Relaxed structures: BaMn2As2O

One point defect at a time was put into BaMn2As2O: Mn vacancy; As vacancy. The perfect cell has 24 atoms. Its lattice was held, and the atoms relaxed.

A neutral Mn vacancy in BaMn2As2O (P4/mmm), 24-atom cell, spin-polarized, relaxed in PBEsol:
{"group": "Fmmm", "cell": {"a": 8.078, "b": 8.078, "c": 26.014}, "sites": [["As", "16m", 0, 0.2487, 0.0577], ["As", "16m", 0, 0.2497, 0.3123], ["Ba", "16n", 0.25, 0, 0.1194], ["Mn", "4b", 0, 0, 0.5], ["Mn", "8e", 0.25, 0.25, 0], ["Mn", "8f", 0.25, 0.25, 0.25], ["Mn", "8i", 0, 0, 0.2504], ["O", "8d", 0.25, 0, 0.25], ["O", "8g", 0.2316, 0, 0.5]]}

A neutral As vacancy in BaMn2As2O (P4/mmm), 24-atom cell, spin-polarized, relaxed in PBEsol:
23
Lattice="-4.0388 4.0388 0 -4.0388 -4.0388 0 4.0388 0 13.007" pbc="T T T"
Ba -4.039 0 0.021
Ba 0 0 0.021
As -2.019 2.019 1.495
O -4.039 0 2.882
O 0 0 2.882
Mn -4.127 -2.019 3.201
Mn -6.058 -0.089 3.201
Mn -2.019 0.089 3.201
Mn -3.95 2.019 3.201
As -2.019 -2.019 4.588
As -2.019 2.019 4.847
Ba -4.039 0 6.593
Ba 0 0 6.593
As -2.019 -2.019 8.26
As -2.019 2.019 8.257
Mn 0.029 -2.019 9.862
O -4.039 0 9.874
Mn -2.019 0.029 9.862
O 0 0 9.874
Mn 2.019 -0.029 9.862
Mn -0.029 2.019 9.862
As -2.019 -2.019 11.433
As -2.019 2.019 11.546
